Relaxed structures from a DFT study of the gas-phase abstraction Pt(MeCp)(CH3)3 + CH3 → Pt(MeCp)(CH2)(CH3)2 + CH4

They can include metastable forms and fragments. Learned potentials proposed many of the starting structures.

A free molecule (9 C, 15 H and 1 Pt atoms, doublet), relaxed in ωB97X-D3(BJ):
25
pbc="F F F"
Pt 0.353 0.2 -0.309
C -0.757 -0.157 -1.904
H -0.451 0.117 -2.919
H -1.663 -0.765 -1.789
C 0.814 2.005 -1.17
H 1.775 2.361 -0.768
H 0.025 2.731 -0.922
H 0.894 1.932 -2.262
C 1.955 -0.491 -1.391
H 2 -1.588 -1.308
H 2.879 -0.057 -0.978
H 1.883 -0.223 -2.454
C -2.483 -1.238 0.881
H -3.032 -1.55 1.784
H -3.102 -0.507 0.34
H -2.353 -2.122 0.24
C -1.157 -0.647 1.256
C -0.904 0.724 1.566
H -1.647 1.521 1.575
C 0.484 0.851 1.916
H 0.988 1.773 2.208
C 1.085 -0.425 1.803
H 2.132 -0.66 1.996
C 0.075 -1.358 1.383
H 0.21 -2.428 1.228

The reactants' complex (10 C, 19 H and 1 Pt atoms, doublet), relaxed in ωB97X-D3(BJ):
30
pbc="F F F"
Pt 0.458 0.724 -0.133
C 2.013 -0.179 -1.125
H 2.165 -1.194 -0.723
H 2.938 0.398 -0.971
H 1.827 -0.257 -2.205
C 0.98 2.386 -1.215
H 0.152 3.111 -1.196
H 1.872 2.847 -0.761
H 1.21 2.142 -2.261
C -0.738 0.282 -1.734
H -1.124 -0.744 -1.624
H -1.588 0.983 -1.75
H -0.208 0.356 -2.694
C -2.324 -0.72 1.147
H -2.108 -1.702 0.701
H -2.934 -0.143 0.436
H -2.923 -0.88 2.057
C -1.052 0.003 1.479
C 0.21 -0.598 1.743
H 0.412 -1.669 1.742
C 1.151 0.447 2.057
H 2.198 0.309 2.323
C 0.465 1.684 1.978
H 0.902 2.668 2.148
C -0.892 1.424 1.597
H -1.683 2.165 1.479
C -0.35 -3.455 -0.617
H 0.212 -2.535 -0.789
H -0.066 -4.131 0.192
H -1.176 -3.721 -1.28
